Relaxed structures: amorphous Ge46As17Te24Se13

A learned potential made each cell by melting and quenching, and DFT then relaxed it at 0 K.

A cell of the glass, with its volume free (As16Ge45Se13Te24), relaxed in r2SCAN+rVV10:
98
Lattice="13.9085 0 0 0 13.9085 0 0 0 13.9085" pbc="T T T"
Se 8.994 0.131 0.121
Ge 0.71 13.571 0.101
As 4.81 5.833 0.363
As 13.863 11.255 0.537
Se 8.246 4.161 0.59
Ge 5.028 12.151 0.829
As 10.295 12.154 0.846
Ge 3.434 1.628 1.069
As 10.193 7.481 1.091
Ge 3.977 8.322 1.158
Se 3.038 10.823 1.224
Ge 12.795 2.543 1.503
As 13.358 6.08 1.689
Ge 0.825 4.016 1.934
Se 5.181 2.739 2.196
Te 1.669 0.336 2.472
Ge 5.924 6.157 2.617
Ge 9.705 9.511 2.606
Te 11.964 13.307 2.579
Se 12.187 9.384 2.669
Se 6.009 12.638 2.918
Te 5.886 8.798 3.146
Ge 9.776 6.246 3.177
Te 2.096 7.558 3.219
Te 9.39 1.997 3.31
Ge 7.876 4.509 3.269
Ge 11.76 3.075 3.663
As 12.102 5.544 3.821
Ge 3.86 5.697 3.982
Te 2.118 3.708 4.262
Ge 4.227 13.639 4.357
Ge 3.427 9.574 4.499
As 8.696 12.439 4.681
Se 9.395 8.04 4.867
Ge 12.238 9.96 4.996
Ge 11.174 12.241 4.951
Te 0.75 11.085 5.213
Te 5.893 1.897 5.352
Ge 8.416 0.891 5.49
Te 13.133 1.904 5.485
Ge 11.603 7.662 6.122
Ge 8.189 4.593 6.202
Se 4.715 11.957 6.225
Ge 0.047 4.395 6.278
Ge 4.557 6.017 6.393
Se 6.815 6.572 6.84
As 3.49 8.221 6.819
Ge 6.064 9.841 6.823
Te 0.958 7.437 7.009
Te 8.49 11.164 6.96
Te 1.981 0.318 7.244
Te 11.774 13.184 7.366
Ge 0.301 12.18 7.564
As 9.371 1.368 7.732
Te 10.179 5.681 7.686
Ge 5.638 2.206 7.958
Ge 4.116 4.223 8.132
As 1.694 3.775 8.23
As 7.854 3.234 8.333
Te 11.396 9.468 8.317
Ge 12.169 4.038 8.526
Ge 3.742 12.365 8.463
Ge 8.093 13.272 8.633
Ge 3.359 9.465 9.077
Ge 5.712 13.894 9.09
Ge 1.224 5.984 9.234
Se 5.712 10.147 9.277
Ge 0.807 1.681 9.439
Ge 0.351 11.235 9.973
Se 12.956 5.788 10.147
Ge 13.312 8.795 10.099
Ge 9.333 9.779 10.199
As 9.573 12.388 10.4
Te 10.976 2.46 10.48
Ge 3.038 7.226 10.483
Te 4.774 5.053 10.628
Ge 6.647 7.22 10.554
Se 2.82 1.55 10.846
Ge 8.55 3.563 10.942
As 2.64 11.441 11.044
Se 12.987 13.025 10.983
Te 6.777 1.147 11.206
Te 9.26 6.317 11.162
Te 11.392 9.325 12.046
Ge 13.513 2.952 12.058
Ge 7.969 12.914 12.168
Ge 2.498 13.572 12.274
Te 1.71 7.678 12.784
Ge 12.049 11.731 12.871
Ge 1.737 10.316 13.04
Te 6.658 10.848 13.141
As 6.226 7.491 13.161
As 4.593 0.189 13.393
As 12.654 1.031 13.523
Te 2.15 3.554 13.617
Ge 8.393 6.493 13.681
Ge 5.889 3.58 13.804
Te 11.988 4.585 13.799

A cell of the glass, with its volume free (As18Ge47Se13Te24), relaxed in r2SCAN+rVV10:
102
Lattice="14.1842 0 0 0 14.1842 0 0 0 14.1842" pbc="T T T"
Ge 13.571 0.124 0.134
As 1.84 0.274 0.268
Ge 8.309 8.797 0.44
Ge 12.809 2.425 0.455
Te 6.445 13.736 0.881
As 7.29 3.971 0.964
As 11.497 5.853 1.374
Ge 3.168 8.852 1.437
Te 5.682 8.186 1.633
As 10.674 2.033 1.701
As 2.517 12.566 1.676
Ge 4.092 2.567 1.787
Ge 1.003 7.513 1.779
Se 0.219 3.52 1.864
Ge 6.5 1.873 2.121
Te 4.076 5.121 2.116
As 9.397 6.96 2.124
Te 13.497 9.643 2.215
Ge 1.854 1.626 2.324
Te 12.746 13.403 2.476
Ge 4.97 12.397 2.745
As 10.743 4.115 2.994
As 8.34 4.849 3.033
Ge 0.561 11.752 3.077
Te 8.684 10.281 3.534
Ge 1.961 5.735 3.615
Se 2.711 9.694 3.69
Ge 0.009 1.556 4.036
Ge 6.394 9.145 4.029
Ge 10.369 8.237 4.137
Te 8.151 1.417 4.17
Te 4.241 0.196 4.543
As 1.55 3.616 4.962
Te 12.781 6.323 5.031
Se 6.657 7.118 5.296
Ge 3.072 7.282 5.403
Ge 4.399 9.61 5.486
Se 5.136 3.632 5.571
Ge 1.055 12.019 5.562
Te 11.794 2.428 5.926
Ge 6.516 0.439 5.953
Ge 8.948 7.102 6.03
Ge 3.62 12.035 5.952
Se 1.008 0.221 6.18
Ge 13.691 4.215 6.232
Se 7.297 12.353 6.208
Te 0.572 7.815 6.399
Te 9.055 4.522 6.742
Ge 3.118 3.801 6.881
Se 11.634 13.036 7.039
Ge 13.34 11.361 7.097
As 12.118 9.21 7.199
Ge 13.101 0.694 7.319
Ge 6.611 4.013 7.413
Te 9.684 10.18 7.732
Se 3.391 6.152 7.773
Ge 6.906 1.636 8.169
Ge 6.449 12.191 8.448
Ge 8.668 7.742 8.459
Te 3.927 12.909 8.459
As 9.148 0.697 8.683
Te 14.064 4.393 8.824
As 5.598 5.768 8.806
Ge 1.902 9.775 8.81
As 3.43 2.42 9.011
Te 5.956 9.637 9.069
Te 0.233 11.798 9.392
Ge 13.596 1.897 9.46
Te 10.901 6.635 9.677
Ge 12.387 8.918 9.714
Ge 5.331 1.299 10.085
Se 0.5 7.95 10.075
As 8.051 13.169 10.114
Ge 9.48 11.115 10.227
Ge 3.932 4.593 10.378
Ge 1.641 1.694 10.521
As 9.588 2.283 10.585
Ge 3.753 10.127 10.578
Ge 7.772 9.412 11.089
Ge 11.902 1.795 11.271
Se 2.145 13.685 11.303
Ge 11.768 10.783 11.392
Te 5.992 3.315 11.82
Ge 4.411 14.114 12.035
Te 3.835 7.898 12.102
Ge 9.961 6.789 12.182
As 12.328 13.671 12.225
Ge 1.278 8.304 12.376
Ge 4.639 11.616 12.42
As 8.516 1.216 12.532
As 12.726 3.749 12.581
Te 1.851 3.232 12.657
Te 7.416 6.806 12.786
Se 0.929 10.615 12.91
Se 6.881 10.962 12.877
Te 11.012 8.916 13.312
Ge 4.129 2.069 13.425
Ge 10.705 4.83 13.446
Te 10.035 13.393 13.44
Se 0.281 6.681 13.735
Ge 9.253 2.982 14.119
Ge 2.994 10.844 14.166

A cell of the glass, with its volume free (As16Ge45Se13Te24), relaxed in r2SCAN+rVV10:
98
Lattice="13.8785 0 0 0 13.8785 0 0 0 13.8785" pbc="T T T"
Se 3.226 8.752 0.017
Te 2.038 4.959 0.127
Ge 2.636 11.048 0.449
As 13.276 7.374 0.538
Te 9.596 5.82 0.622
As 11.711 0.766 0.757
As 5.79 1.325 1.095
Te 6.977 8.955 1.062
As 0.281 11.51 1.156
Ge 1.788 7.344 1.341
Ge 3.783 0.136 1.812
Ge 8.734 12.364 1.947
Te 5.235 5.184 2.213
As 11.14 12.908 2.387
Se 3.886 11.72 2.46
Ge 7.342 0.37 2.782
Te 12.944 3.75 2.832
Te 11.022 9.26 3.016
As 0.443 0.134 3.065
Te 9.002 2.342 3.257
Ge 3.304 6.673 3.261
Ge 6.769 7.316 3.257
Ge 8.467 10.182 3.274
Te 2.512 1.774 3.469
Se 4.688 8.417 4.135
Te 0.984 9.725 4.056
Ge 10.64 0.573 4.297
Ge 12.848 1.673 4.344
Se 9.951 5.548 4.298
Ge 12.431 5.679 4.725
As 2.296 5.017 4.789
Ge 0.959 12.284 4.753
As 6.035 13.589 4.763
Ge 12.446 9.878 5.146
Ge 8.967 7.665 5.215
Ge 3.898 0.897 5.573
Ge 8.248 4.104 5.647
Ge 6.362 11.106 5.596
As 4.541 4.791 5.856
Te 9.056 11.169 5.974
As 12.708 12.249 5.985
Se 2.786 12.769 6.281
Te 1.382 6.803 6.517
Ge 9.679 13.705 6.589
Te 0.076 2.079 6.655
Ge 7.232 0.427 6.792
Ge 12.463 4.227 6.871
Te 11.557 7.967 6.869
Te 7.534 6.411 7.249
Ge 3.975 2.749 7.37
Te 10.085 3.162 7.477
Ge 3.733 6.371 7.564
Se 1.555 9.964 7.625
Se 6.536 2.497 7.801
Te 4.951 8.72 7.954
Ge 13.811 11.617 8.097
Te 6.005 12.288 8.105
Ge 9.735 5.717 8.613
Ge 1.886 3.863 8.901
Ge 13.536 5.223 8.918
Ge 9.826 12.917 9.035
Ge 12.986 7.642 9.2
Te 11.543 10.862 9.15
As 8.739 9.37 9.433
Se 0.685 13.444 9.546
Ge 3.041 9.786 9.647
Ge 3.128 12.624 9.907
Se 3.968 1.082 9.979
Te 3.711 5.493 9.973
Ge 6.578 8.457 10.103
Ge 7.741 11.662 10.185
Ge 6.336 0.614 10.498
Ge 1.255 8.039 10.547
Te 10.984 0.854 10.633
As 8.413 4.871 10.708
Te 1.006 2.65 11.096
Se 11.387 7.181 11.101
Ge 12.772 12.506 11.2
As 13.02 4.442 11.281
Ge 6.979 2.892 11.42
As 6.724 6.432 11.565
Ge 9.732 8.854 11.626
Se 0.574 10.184 11.607
Te 5.625 10.287 11.698
Ge 0.405 6.352 12.352
Se 4.958 3.468 12.547
Ge 10.161 4.157 12.469
Ge 3.619 12.493 12.489
Ge 9.81 0.372 13.008
As 5.982 13.623 13.037
Ge 8.274 7.554 13.158
Te 10.844 10.647 13.192
Se 8.448 2.395 13.4
Ge 4.658 5.776 13.375
As 8.163 12.361 13.368
Ge 13.646 13.396 13.447
Te 2.3 0.755 13.618
Ge 13.263 9.702 13.618

A cell of the glass, with its volume free (As18Ge47Se13Te24), relaxed in r2SCAN+rVV10:
102
Lattice="14.2376 0 0 0 14.2376 0 0 0 14.2376" pbc="T T T"
Te 5.482 2.216 0.049
Ge 0.253 8.535 0.137
Ge 1.055 6.151 0.303
Ge 10.87 7.179 0.346
Ge 13.808 12.423 0.279
Ge 6.911 8.796 0.525
As 10.109 4.847 0.7
Se 3.298 5.417 0.743
Ge 12.406 3.898 0.774
Ge 3.192 2.998 1.018
Ge 4.238 11.444 1.359
As 12.351 1.554 1.558
Te 3.926 8.811 1.646
Ge 10.159 11.233 1.632
Se 1.261 13.664 1.593
Ge 8.742 1.942 1.872
Ge 12.603 11.228 2.076
Ge 6.52 3.052 2.245
As 13.858 5.317 2.166
Ge 12.216 7.231 2.414
As 13.809 9.074 2.447
Te 8.748 9.198 2.476
Te 8.664 13.437 2.57
Te 6.396 5.601 2.896
Te 4.579 14.063 3.146
Ge 0.024 1.024 3.214
Ge 10.788 2.192 3.276
As 3.095 2.998 3.543
Ge 3.942 5.256 4
Ge 3.158 8.89 4.102
Te 12.932 12.961 4.132
As 5.29 2.135 4.167
Se 2.041 6.799 4.186
Ge 10.528 14.156 4.327
Se 1.485 10.573 4.547
As 11.176 4.382 4.598
Te 6.434 11.059 4.707
Ge 11.675 6.831 4.766
Se 13.256 3.639 5.439
As 9.661 7.992 5.739
Ge 3.944 13.767 5.698
Ge 4.831 9.275 5.855
As 9.334 4.081 6.218
Ge 2.526 11.829 6.31
Ge 4.422 5.397 6.408
As 6.209 13.015 6.422
As 6.072 7.237 6.504
Se 11.53 9.413 6.493
Ge 2.954 1.727 6.565
Ge 13.552 7.698 6.633
Te 9.635 13.268 6.554
Se 0.579 0.888 6.837
Se 5.997 3.793 7.243
Ge 9.799 6.18 7.437
Ge 0.448 12.696 7.495
Te 2.225 5.127 7.747
Ge 12.002 12.821 7.682
As 3.677 10.21 7.799
Te 10.513 2.544 7.895
Ge 13.004 3.529 7.895
As 7.545 9.739 7.91
Ge 5.765 11.456 8.284
Te 12.223 6.148 8.478
Te 0.321 9.707 8.477
Ge 11.195 10.707 8.608
As 6.257 7.862 8.92
Te 3.723 1.052 9.09
Ge 5.034 3.325 9.373
Ge 8.276 6.458 9.414
Ge 3.111 7.05 9.441
Ge 0.911 1.385 9.489
Se 11.85 14.16 9.637
Ge 8.998 10.421 9.71
Se 1.15 13.035 9.83
As 12.787 10.123 10.34
Te 7.225 2.339 10.358
Te 8.408 12.943 10.367
As 5.878 12.445 10.519
Te 0.764 7.121 10.695
Ge 4.069 5.153 10.807
Te 9.862 8.076 10.865
Ge 13.171 12.59 10.971
Se 11.434 3.721 11.231
Ge 7.833 4.721 11.198
Ge 6.365 10.257 11.649
Se 2.526 3.585 11.793
Te 3.827 9.514 11.769
Ge 0.765 5.123 12.315
As 14.233 1.284 12.436
Te 5.963 5.874 12.539
Te 3.402 13.833 12.612
Ge 13.237 3.499 12.75
Ge 9.621 3.942 12.75
Se 12.685 7.437 13.045
As 0.601 10.687 13.128
Ge 12.395 13.939 13.131
Te 10.513 10.945 13.34
Ge 9.148 8.644 13.489
Ge 2.975 11.305 13.468
Te 8.985 1.511 13.557
Ge 1.815 1.088 14.092
Te 6.563 11.427 14.158

A cell of the glass, with its volume free (As16Ge45Se13Te24), relaxed in r2SCAN+rVV10:
98
Lattice="13.8887 0 0 0 13.8887 0 0 0 13.8887" pbc="T T T"
Se 10.023 2.001 0.13
Ge 7.356 9.771 0.141
Ge 7.91 12.234 0.069
Ge 7.265 5.822 0.321
As 2.598 12.516 0.62
Ge 13.082 13.32 0.599
Ge 2.823 3.892 0.727
Te 0.083 6.789 0.719
Te 9.778 6.631 1.2
Ge 0.34 9.379 1.244
Ge 3.867 10.493 1.278
As 2.559 6.2 1.627
Ge 10.642 10.239 1.574
Ge 1.051 2.425 1.728
Ge 4.959 3.068 1.799
Se 9.609 12.464 1.827
Se 7.271 3.831 1.866
Se 5.252 0.713 2.11
Ge 8.676 8.871 2.144
As 12.961 3.7 2.558
As 2.378 9.062 2.616
Se 5.606 11.101 2.792
As 11.588 1.684 2.921
Te 5.658 7.12 2.871
As 12.699 10.309 3.006
As 13.11 13.607 3.087
As 1.526 0.637 3.338
Ge 2.17 5.269 3.926
Te 12.648 7.932 4.128
Te 4.178 3.519 4.27
Ge 6.959 5.114 4.446
Te 1.95 10.916 4.437
Te 9.854 5.499 4.659
As 0.032 4.242 4.75
Te 8.481 9.445 4.766
Ge 4.494 10.474 4.862
Ge 10.565 11.264 4.875
Ge 4.663 7.95 5.128
Ge 10.961 1.675 5.352
Ge 0.892 1.962 5.355
Te 9.157 13.54 5.558
Ge 2.435 6.974 5.696
Ge 10.627 7.795 6.239
Ge 0.428 8.388 6.205
Te 5.63 12.339 6.192
Te 7.522 2.825 6.558
Ge 10.079 3.728 6.621
Te 12.963 0.6 6.653
Te 6.237 6.801 6.922
Te 2.806 1.773 7.207
As 4.748 4.577 7.301
Te 11.546 10.701 7.39
Se 12.974 6.655 7.482
As 2.423 5.305 7.556
Se 1.628 12.024 7.647
Ge 4.038 13.164 8.144
Ge 9.791 12.759 8.195
Ge 1.017 9.78 8.354
Te 7.855 10.774 8.542
Ge 8.277 4.444 8.689
Te 9.305 7.423 8.91
Te 3.724 9.036 8.919
Te 6.698 0.287 9.139
As 13.639 3.699 9.103
Ge 1.077 1.475 9.337
Ge 5.835 4.231 9.514
Ge 2.691 6.722 9.502
As 12.803 7.795 9.633
Te 9.495 2.17 9.794
Ge 10.123 9.853 9.758
Ge 1.634 12.796 10.025
Ge 5.317 2.02 10.496
Ge 11.058 6.098 10.473
Ge 11.969 2.774 10.648
As 4.054 11.879 10.717
Ge 6.707 11.99 10.719
Te 12.43 0.19 10.846
As 0.858 7.124 11.045
Te 0.256 10.653 11.116
Ge 2.999 1.508 11.16
Ge 0.547 4.718 11.199
Te 4.394 5.683 11.31
Ge 3.047 9.722 11.511
Se 8.083 8.677 12.009
Se 9.276 12.615 12.032
Se 8.404 5.032 12.055
Ge 2.639 3.761 12.171
Ge 8.595 2.69 12.25
Ge 10.254 7.672 12.601
Ge 3.85 13.417 12.603
As 6.287 2.259 12.749
Te 12.438 4.25 12.826
Ge 11.042 13.871 13.114
Se 11.498 9.702 13.288
Se 5.071 9.188 13.528
Se 0.497 1.26 13.605
Ge 0.593 11.385 13.658
Ge 5.996 0.068 13.786

A cell of the glass, with its volume free (As18Ge47Se13Te24), relaxed in r2SCAN+rVV10:
102
Lattice="14.1707 0 0 0 14.1707 0 0 0 14.1707" pbc="T T T"
Ge 3.754 11.913 0.021
Te 13.137 9.488 0.122
Ge 11.445 7.317 0.153
Ge 3.285 1.326 0.313
As 5.435 10.071 0.367
Ge 9.413 10.866 0.963
As 13.419 0.923 1.142
Ge 11.803 11.497 1.322
Te 2.208 13.302 1.562
Ge 5.618 6.437 1.795
Se 1.053 6.76 1.833
As 11.299 2.04 1.859
Ge 13.338 4.946 1.937
As 4.402 8.614 2.08
As 10.135 14.09 2.093
Te 6.758 2.058 2.316
Te 2.173 3.286 2.451
Ge 8.916 3.909 2.539
Se 11.578 6.612 2.603
Ge 13.472 8.364 2.723
Ge 4.485 4.59 3.105
Ge 8.268 10.602 3.164
Te 7.579 6.17 3.508
Ge 8.526 0.666 3.735
Ge 5.957 9.721 3.681
As 12.508 11.322 3.698
Te 5.046 12.214 3.719
Ge 1.078 5.407 3.972
As 14.168 13.223 4.017
As 11.786 2.491 4.238
Se 9.823 9.23 4.407
Ge 7.577 12.646 4.409
Ge 1.904 1.415 4.531
Ge 6.363 3.609 4.528
Te 2.143 9.862 4.501
Se 3.453 5.941 4.837
As 10.817 12.615 4.962
As 9.455 2.514 5.051
Ge 12.385 0.297 5.194
Ge 0.144 8.197 5.364
Te 4.368 1.848 5.627
Ge 0.937 11.781 5.758
Te 5.944 8.635 6.061
Te 0.789 3.246 6.285
Ge 9.411 10.104 6.594
Ge 7.648 11.846 6.712
Ge 3.334 4.201 6.778
Te 11.449 6.551 6.765
As 13.55 10.199 6.852
Ge 4.386 13.349 6.942
Ge 11.41 11.416 7.085
Se 8.028 4.835 7.226
Se 1.375 6.958 7.177
Se 1.966 13.114 7.419
Ge 5.537 10.851 7.523
Te 12.167 0.989 7.72
Se 8.345 13.804 7.933
Ge 10.488 4.346 8.065
Ge 13.512 6.384 8.305
Ge 8.934 8.623 8.456
Ge 0.444 1.886 8.643
Ge 6.195 2.502 8.719
Ge 8.012 6.386 8.956
As 2.785 9.467 9.028
Ge 11.444 12.877 9.119
Ge 0.305 10.021 9.165
Te 4.228 0.557 9.394
Te 13.28 4.145 9.632
Te 7.069 10.099 9.659
As 5.745 6.708 9.827
Se 10.799 9.312 9.781
Te 2.521 4.855 9.947
Ge 5.143 4.343 10.242
As 13.737 7.869 10.264
Te 13.754 12.191 10.338
Ge 7.915 13.473 10.285
Ge 2.056 7.523 10.457
Te 8.09 1.944 10.643
Te 9.825 5.457 10.626
Ge 5.462 12.882 10.787
Ge 3.899 10.733 10.903
Se 12.055 1.504 11.467
Ge 11.229 7.68 11.507
As 9.726 12.197 11.47
As 6.683 7.579 11.913
Te 1.717 1.792 12.24
Se 2.243 11.617 12.364
Ge 4.715 8.948 12.47
Ge 2.027 4.572 12.694
Ge 10.943 13.959 12.724
Se 2.662 7.689 12.787
Te 4.76 3.9 12.882
Ge 13.493 2.257 13.244
Te 5.269 13.913 13.261
Te 12.87 4.804 13.412
Ge 7.343 2.215 13.474
As 8.185 12.282 13.549
Ge 6.406 5.795 13.681
Se 8.441 4.504 13.94
Te 9.083 8.565 13.989
As 12.903 13.088 13.953
Ge 9.056 0.387 14.138
